Relaxed structures: Fm-3m Al(111) on P63/mmc Zr3Al3C5(0001)

13 cells of Al(111) on 9 of Zr3Al3C5(0001), with [13-4] along [11-20]; the film is strained by −1.1% and −1.1% in the plane and +1.0% along its normal. The learned potential PET-MAD placed the film on the substrate, for up to three pairs of terminations. DFT then relaxed up to 6 Å on each side of the interface, with the rest of the substrate held and the rest of the film rigid, and the same atoms of each slab alone.

The interface (Al105C45Zr27), relaxed in r2SCAN+rVV10:
177
Lattice="10.0328 0 0 -5.0164 8.6887 0 0 0 40.32" pbc="T T F"
Al 1.669 2.894 7.092
Al 5.013 2.894 7.092
Al 8.357 2.894 7.092
Al -0.003 5.79 7.092
Al 3.341 5.79 7.092
Al 6.685 5.79 7.092
Al -1.675 8.687 7.092
Al 1.669 8.687 7.092
Al 5.013 8.687 7.092
C 1.669 0.963 7.293
C 5.013 0.963 7.293
C 8.357 0.963 7.293
C -0.003 3.859 7.293
C 3.341 3.859 7.293
C 6.685 3.859 7.293
C -1.676 6.755 7.293
C 1.669 6.755 7.293
C 5.013 6.755 7.293
Al 1.674 0.967 9.259
Al 5.018 0.967 9.259
Al 8.362 0.967 9.259
Al 0.002 3.863 9.259
Al 3.346 3.863 9.259
Al 6.69 3.863 9.259
Al -1.67 6.759 9.259
Al 1.674 6.759 9.259
Al 5.018 6.759 9.259
C 0.001 0.001 10.14
C 3.346 0.001 10.14
C 6.69 0.001 10.14
C -1.671 2.897 10.14
C 1.673 2.897 10.14
C 5.018 2.897 10.14
C -3.343 5.794 10.14
C 0.001 5.794 10.14
C 3.346 5.794 10.14
Zr 0 1.931 11.564
Zr 3.344 1.931 11.564
Zr 6.689 1.931 11.564
Zr -1.672 4.827 11.564
Zr 1.672 4.827 11.564
Zr 5.016 4.827 11.564
Zr -3.344 7.723 11.564
Zr 0 7.723 11.564
Zr 3.344 7.723 11.564
C 1.672 0.965 12.818
C 5.016 0.965 12.818
C 8.361 0.965 12.818
C 0 3.862 12.818
C 3.344 3.862 12.818
C 6.688 3.862 12.818
C -1.672 6.758 12.818
C 1.672 6.758 12.818
C 5.016 6.758 12.818
Zr -0.002 0.003 14.21
Zr 3.342 0.003 14.21
Zr 6.686 0.002 14.209
Zr 1.67 2.899 14.215
Zr 5.013 2.899 14.21
Zr 8.358 2.898 14.21
Zr -0.002 5.794 14.211
Zr 3.341 5.795 14.21
Zr 6.686 5.795 14.209
C 0.002 1.933 15.594
C 3.342 1.934 15.594
C 6.688 1.932 15.586
C -1.672 4.827 15.59
C 1.67 4.826 15.594
C 5.014 4.829 15.589
C -3.344 7.727 15.591
C -0.002 7.724 15.587
C 3.344 7.723 15.586
Zr 1.682 0.959 16.877
Zr 5.022 0.965 16.868
Zr 8.36 0.965 16.867
Zr -0.008 3.858 16.876
Zr 3.347 3.872 16.876
Zr 6.684 3.864 16.868
Zr -1.669 6.753 16.869
Zr 1.672 6.761 16.869
Zr 5.02 6.764 16.868
C 3.342 0.006 18.376
C 6.687 0.002 18.353
C -1.667 2.896 18.37
C 1.674 2.899 18.442
C 5.021 2.91 18.378
C -3.345 5.795 18.366
C -0.013 5.793 18.381
C 3.339 5.793 18.377
C -5.009 8.681 18.375
Al 6.699 1.938 19.148
Al 3.341 7.716 19.149
Al -0.004 1.908 19.162
Al 3.368 1.94 19.163
Al -1.687 4.827 19.168
Al 1.653 4.846 19.165
Al 5.022 4.844 19.167
Al -3.34 7.711 19.169
Al -0.013 7.732 19.153
Al 1.744 2.906 21.47
Al 4.427 3.568 21.645
Al -0.167 4.894 21.641
Al 0.989 0.235 21.665
Al 3.672 0.913 21.7
Al -0.932 2.224 21.703
Al 7.155 4.222 21.662
Al 2.509 5.571 21.686
Al 5.216 6.238 21.665
Al -2.101 6.911 21.667
Al 6.379 1.567 21.755
Al 0.591 7.585 21.753
Al 3.298 8.246 21.758
Al 5.203 0.434 24.038
Al 7.917 1.114 24.047
Al 0.587 1.788 23.981
Al 3.27 2.442 23.975
Al 5.981 3.115 24.02
Al -1.347 3.795 23.998
Al 1.364 4.439 23.959
Al 4.074 5.105 24.001
Al -3.273 5.784 24.003
Al -0.576 6.45 24.001
Al 2.144 7.113 24.035
Al 4.842 7.787 24.025
Al -2.515 8.453 23.999
Al 9.448 0.641 26.319
Al 2.116 1.309 26.319
Al 4.817 1.977 26.319
Al 7.518 2.646 26.319
Al 0.187 3.314 26.319
Al 2.888 3.982 26.319
Al 5.589 4.651 26.319
Al -1.743 5.319 26.319
Al 0.958 5.987 26.319
Al 3.659 6.656 26.319
Al -3.672 7.324 26.319
Al -0.971 7.993 26.319
Al 1.73 8.661 26.319
Al 0.958 0.195 28.64
Al 3.659 0.864 28.64
Al 6.361 1.532 28.64
Al -0.971 2.2 28.64
Al 1.73 2.869 28.64
Al 4.431 3.537 28.64
Al 7.132 4.205 28.64
Al -0.199 4.874 28.64
Al 2.502 5.542 28.64
Al 5.203 6.21 28.64
Al -2.129 6.879 28.64
Al 0.573 7.547 28.64
Al 3.274 8.215 28.64
Al 5.207 0.413 30.954
Al 7.908 1.082 30.954
Al 0.576 1.75 30.954
Al 3.277 2.418 30.954
Al 5.978 3.087 30.954
Al -1.353 3.755 30.954
Al 1.348 4.424 30.954
Al 4.049 5.092 30.954
Al -3.283 5.76 30.954
Al -0.582 6.429 30.954
Al 2.119 7.097 30.954
Al 4.821 7.765 30.954
Al -2.511 8.434 30.954
Al 9.449 0.629 33.287
Al 2.117 1.298 33.287
Al 4.818 1.966 33.287
Al 7.519 2.635 33.287
Al 0.188 3.303 33.287
Al 2.889 3.971 33.287
Al 5.59 4.64 33.287
Al -1.742 5.308 33.287
Al 0.959 5.976 33.287
Al 3.661 6.645 33.287
Al -3.671 7.313 33.287
Al -0.97 7.981 33.287
Al 1.731 8.65 33.287

The strained slab of Fm-3m Al(111) alone (Al78), relaxed in r2SCAN+rVV10:
78
Lattice="10.0328 0 0 -5.0164 8.6887 0 0 0 25.6" pbc="T T F"
Al 0.986 0.243 7.012
Al 3.687 0.912 7.012
Al 6.388 1.58 7.012
Al -0.944 2.248 7.012
Al 1.758 2.917 7.012
Al 4.459 3.585 7.012
Al 7.16 4.253 7.012
Al -0.172 4.922 7.012
Al 2.529 5.59 7.012
Al 5.23 6.259 7.012
Al -2.101 6.927 7.012
Al 0.6 7.595 7.012
Al 3.301 8.264 7.012
Al 5.223 0.451 9.352
Al 7.924 1.119 9.352
Al 0.592 1.787 9.352
Al 3.293 2.456 9.352
Al 5.994 3.124 9.352
Al -1.337 3.792 9.352
Al 1.364 4.461 9.352
Al 4.065 5.129 9.352
Al -3.267 5.798 9.352
Al -0.565 6.466 9.352
Al 2.136 7.134 9.352
Al 4.837 7.803 9.352
Al -2.495 8.471 9.352
Al 9.47 0.667 11.64
Al 2.138 1.335 11.64
Al 4.839 2.004 11.64
Al 7.54 2.672 11.64
Al 0.209 3.341 11.64
Al 2.91 4.009 11.64
Al 5.611 4.677 11.64
Al -1.721 5.346 11.64
Al 0.98 6.014 11.64
Al 3.682 6.682 11.64
Al -3.65 7.351 11.64
Al -0.949 8.019 11.64
Al 1.752 8.688 11.64
Al 0.98 0.222 13.961
Al 3.682 0.89 13.961
Al 6.383 1.558 13.961
Al -0.949 2.227 13.961
Al 1.752 2.895 13.961
Al 4.453 3.563 13.961
Al 7.154 4.232 13.961
Al -0.177 4.9 13.961
Al 2.524 5.569 13.961
Al 5.225 6.237 13.961
Al -2.107 6.905 13.961
Al 0.595 7.574 13.961
Al 3.296 8.242 13.961
Al 5.229 0.44 16.274
Al 7.93 1.108 16.274
Al 0.598 1.777 16.274
Al 3.299 2.445 16.274
Al 6 3.113 16.274
Al -1.331 3.782 16.274
Al 1.37 4.45 16.274
Al 4.071 5.118 16.274
Al -3.261 5.787 16.274
Al -0.56 6.455 16.274
Al 2.142 7.123 16.274
Al 4.843 7.792 16.274
Al -2.489 8.46 16.274
Al 9.471 0.656 18.608
Al 2.139 1.324 18.608
Al 4.84 1.993 18.608
Al 7.542 2.661 18.608
Al 0.21 3.329 18.608
Al 2.911 3.998 18.608
Al 5.612 4.666 18.608
Al -1.72 5.335 18.608
Al 0.982 6.003 18.608
Al 3.683 6.671 18.608
Al -3.649 7.34 18.608
Al -0.948 8.008 18.608
Al 1.753 8.676 18.608

The interface (Al105C45Zr27), relaxed in r2SCAN+rVV10:
177
Lattice="10.0328 0 0 -5.0164 8.6887 0 0 0 40.32" pbc="T T F"
Al 0.001 1.932 7.119
Al 3.345 1.932 7.119
Al 6.689 1.932 7.119
Al -1.671 4.829 7.119
Al 1.673 4.829 7.119
Al 5.017 4.829 7.119
Al -3.344 7.725 7.119
Al 0.001 7.725 7.119
Al 3.345 7.725 7.119
C 0.002 0 7.556
C 3.346 0 7.556
C 6.69 0 7.556
C -1.67 2.896 7.556
C 1.674 2.896 7.556
C 5.018 2.896 7.556
C -3.343 5.792 7.556
C 0.002 5.792 7.556
C 3.346 5.792 7.556
Zr 1.67 0.966 9.338
Zr 5.015 0.966 9.338
Zr 8.359 0.966 9.338
Zr -0.002 3.862 9.338
Zr 3.343 3.862 9.338
Zr 6.687 3.862 9.338
Zr -1.674 6.758 9.338
Zr 1.67 6.758 9.338
Zr 5.015 6.758 9.338
C -0.001 1.929 10.547
C 3.343 1.929 10.547
C 6.687 1.929 10.547
C -1.673 4.826 10.547
C 1.671 4.826 10.547
C 5.015 4.826 10.547
C -3.345 7.722 10.547
C -0.001 7.722 10.547
C 3.343 7.722 10.547
Zr 0 0 11.946
Zr 3.344 0 11.946
Zr 6.689 0 11.946
Zr -1.672 2.896 11.946
Zr 1.672 2.896 11.946
Zr 5.016 2.896 11.946
Zr -3.344 5.793 11.946
Zr 0 5.793 11.946
Zr 3.344 5.793 11.946
C 1.672 0.965 13.33
C 5.016 0.965 13.33
C 8.361 0.965 13.33
C 0 3.862 13.33
C 3.344 3.862 13.33
C 6.688 3.862 13.33
C -1.672 6.758 13.33
C 1.672 6.758 13.33
C 5.016 6.758 13.33
Zr -0.003 1.942 14.598
Zr 3.349 1.927 14.562
Zr 6.685 1.929 14.562
Zr -1.661 4.824 14.598
Zr 1.664 4.817 14.598
Zr 5.019 4.802 14.574
Zr -3.323 7.737 14.573
Zr 0.002 7.727 14.562
Zr 3.323 7.733 14.573
C 3.338 0.015 16.076
C 1.678 2.901 16.082
C 5.029 2.893 16.073
C 8.357 2.888 16.084
C -0.011 5.8 16.084
C 1.662 8.678 16.076
C -0.006 0.036 16.241
C -3.314 5.782 16.241
C 3.318 5.771 16.24
Al 5.015 0.966 16.824
Al 5.015 6.76 16.775
Al 1.729 1.026 16.867
Al 8.273 1 16.866
Al 3.358 3.768 16.864
Al 6.706 3.784 16.867
Al -0.003 3.862 16.886
Al -1.603 6.819 16.866
Al 1.592 6.779 16.864
Al 10.02 0.002 18.565
Al -3.34 5.804 18.566
Al 3.349 5.78 18.558
C 5.017 0.963 18.775
C -0.005 3.863 18.84
C 5.014 6.76 18.784
C 8.329 0.924 18.894
C 1.642 0.989 18.901
C 3.394 3.854 18.887
C 6.716 3.878 18.9
C 1.667 6.721 18.894
C -1.697 6.808 18.895
Al 3.371 0.075 19.007
Al 5.064 2.834 19.011
Al 1.597 8.674 19
Al -1.627 2.884 19.112
Al 1.656 2.949 19.111
Al -0.04 5.758 19.106
Al 5.009 6.757 20.821
Al 8.497 0.442 20.914
Al 1.282 0.683 20.927
Al 3.721 4.246 20.899
Al 6.609 4.351 20.929
Al 2.124 6.559 20.916
Al -2.183 6.909 20.915
Al 3.614 1.59 21.803
Al 6.282 1.9 21.825
Al 0.2 8.115 21.829
Al -1.168 2.846 21.94
Al 1.479 3.362 21.945
Al -0.297 5.4 21.954
Al -3.473 6.316 23.823
Al 2.291 0.296 23.936
Al 5.835 3.664 23.949
Al 1.974 7.603 23.942
Al 4.651 8.284 23.933
Al 3.912 5.651 23.978
Al 5.041 0.956 24.116
Al 7.764 1.558 24.098
Al 3.149 3.019 24.117
Al -0.827 6.984 24.103
Al 0.398 2.248 24.16
Al -1.567 4.311 24.163
Al 1.211 4.994 24.167
Al 6.583 0.489 26.418
Al 9.284 1.157 26.418
Al 1.952 1.826 26.418
Al 4.654 2.494 26.418
Al 7.355 3.162 26.418
Al 0.023 3.831 26.418
Al 2.724 4.499 26.418
Al 5.425 5.167 26.418
Al -1.906 5.836 26.418
Al 0.795 6.504 26.418
Al 3.496 7.173 26.418
Al -3.836 7.841 26.418
Al -1.135 8.509 26.418
Al 8.127 0.043 28.739
Al 0.795 0.712 28.739
Al 3.496 1.38 28.739
Al 6.197 2.048 28.739
Al -1.135 2.717 28.739
Al 1.567 3.385 28.739
Al 4.268 4.053 28.739
Al 6.969 4.722 28.739
Al -0.363 5.39 28.739
Al 2.338 6.059 28.739
Al 5.039 6.727 28.739
Al -2.292 7.395 28.739
Al 0.409 8.064 28.739
Al 2.342 0.262 31.052
Al 5.043 0.93 31.052
Al 7.744 1.598 31.052
Al 0.412 2.267 31.052
Al 3.114 2.935 31.052
Al 5.815 3.603 31.052
Al -1.517 4.272 31.052
Al 1.184 4.94 31.052
Al 3.885 5.609 31.052
Al -3.446 6.277 31.052
Al -0.745 6.945 31.052
Al 1.956 7.614 31.052
Al 4.657 8.282 31.052
Al 6.584 0.478 33.386
Al 9.285 1.146 33.386
Al 1.954 1.814 33.386
Al 4.655 2.483 33.386
Al 7.356 3.151 33.386
Al 0.024 3.819 33.386
Al 2.725 4.488 33.386
Al 5.426 5.156 33.386
Al -1.905 5.824 33.386
Al 0.796 6.493 33.386
Al 3.497 7.161 33.386
Al -3.835 7.83 33.386
Al -1.134 8.498 33.386
